Cs2Rb3KAt6 (Cm)

This crystal was built from CsK2At3 (P-3m1; itself a constructed crystal) by replacing 75% of the K by Rb in an ordered pattern.

HSE06: hybrid DFT (our DFT code), gave the structure
r2SCAN: meta-GGA DFT (our DFT code), relaxed for itself
PET-MAD-S 1.6: machine-learned potential, relaxed for itself

Computing times, on virtual CPUs of a shared AMD EPYC server
Method | k-points | One run
HSE06 (our DFT code) | 5×5×5 | 4.2 min on 16 CPUs
r2SCAN (our DFT code) | 5×5×5 | 4.6 min on 8 CPUs
PBE0 (VASP) | 3×3×3 | not given
PET-MAD-S 1.6 | n/a | under 1 s on 1 CPU
One run is the wall time to compute the 12-atom cell from scratch, at fixed geometry with those k-points, plus any analysis of its bands, orbitals and charges, which differs between methods.

Spin-orbit coupling splits the 6p bands of At by 2 eV or more, so the gaps, masses and densities of states of a method without it are rough.

The crystal is monoclinic (Cm). Its primitive cell in extended XYZ format, in Å:
12
Lattice="-5.4346 0 0 0 9.415 0.0008 -2.7173 -4.7086 -13.3613" pbc="T T T"
Rb -2.717 -1.569 -8.832
Rb -5.435 6.263 -4.594
Rb -2.717 1.582 -4.525
K -5.435 3.137 -8.831
Cs -5.435 9.401 -0.008
Cs -5.435 0.013 -13.291
At -2.717 4.65 -6.77
At -5.435 0.058 -6.716
At -2.717 7.816 -2.409
At -5.435 3.167 -2.353
At -5.435 -3.201 -10.946
At -2.717 1.629 -10.889

Property | HSE06 | r2SCAN | PET-MAD-S 1.6
Band gap (eV) | 3.90 | 3.60 | n/a
Formation energy (eV/atom) | −1.759 | −1.771 | −1.566
Volume per atom (Å³) | 56.97 | 56.03 | 58.27
Harmonic-mean electron mass (m_e) | n/a | 0.296 | n/a
Harmonic-mean hole mass (m_e) | n/a | 1.05 | n/a

In HSE06 the gap is direct in this ordered cell.

At 0 K, PBEsol in our DFT code finds no imaginary vibration at the zone centre, though PET-MAD-S 1.6 finds almost no stiffness against one strain.